Relaxed point defects in CuOSeAl (P4/nmm)

Each is one defect in a periodic cell, named by the atoms that it adds and removes. Nearby atoms may have rearranged, and its site needn't be the most stable one. Unless it was free, the lattice is the bulk crystal's, which may come from another functional.

One Cu vacancy (Al16Cu15O16Se16), relaxed in r2SCAN:
63
Lattice="-7.359 -7.359 0 0 7.359 9.0913 -14.718 14.718 18.1825" pbc="T T T"
Al -6.441 -2.769 3.861
Al -2.79 0.92 3.897
O -8.279 -2.76 4.546
O -6.429 -0.938 4.555
O -4.599 0.92 4.55
O -2.77 2.778 4.555
Al -8.27 -0.922 5.23
Al -4.599 2.802 5.266
Se -11.958 -0.919 7.505
Se -8.277 -0.889 7.535
Se -4.599 2.565 7.542
Se -8.277 2.729 7.535
Cu -4.599 4.519 8.932
Cu -11.958 0.92 9.091
Cu -6.418 2.738 9.091
Cu -10.118 2.76 9.091
Cu -8.279 4.599 9.091
Cu -6.44 6.438 9.091
Cu -2.759 6.438 9.091
Cu -8.198 0.92 9.251
Se -10.149 4.601 10.648
Se -6.408 4.597 10.648
Se -6.439 8.279 10.678
Se -2.76 8.279 10.678
Al -10.076 8.279 12.916
Al -13.8 4.608 12.952
Al -10.116 4.608 12.952
Al -6.409 8.279 12.989
O -15.638 4.599 13.637
O -11.958 4.632 13.633
O -13.816 6.449 13.628
O -10.101 6.449 13.628
O -11.958 8.279 13.632
O -8.246 8.279 13.641
O -10.101 10.109 13.628
O -6.429 10.137 13.646
Al -15.647 6.437 14.321
Al -11.958 6.469 14.285
Al -11.958 10.088 14.285
Al -8.27 10.121 14.321
Se -15.64 6.47 16.626
Se -19.317 6.634 16.633
Se -15.64 10.088 16.626
Se -11.958 10.118 16.596
Cu -11.958 12.039 18.023
Cu -17.499 10.097 18.183
Cu -13.799 10.119 18.183
Cu -15.638 11.958 18.183
Cu -13.777 13.82 18.183
Cu -10.14 13.82 18.183
Cu -15.718 8.279 18.342
Se -17.508 11.956 19.739
Se -13.767 11.96 19.739
Se -13.604 15.638 19.732
Se -10.313 15.638 19.732
Al -17.476 11.949 22.044
Al -13.84 15.638 22.007
O -19.317 11.926 22.724
O -17.488 13.78 22.737
O -15.67 15.638 22.732
O -13.816 17.468 22.719
Al -19.317 13.756 23.449
Al -15.647 17.48 23.413
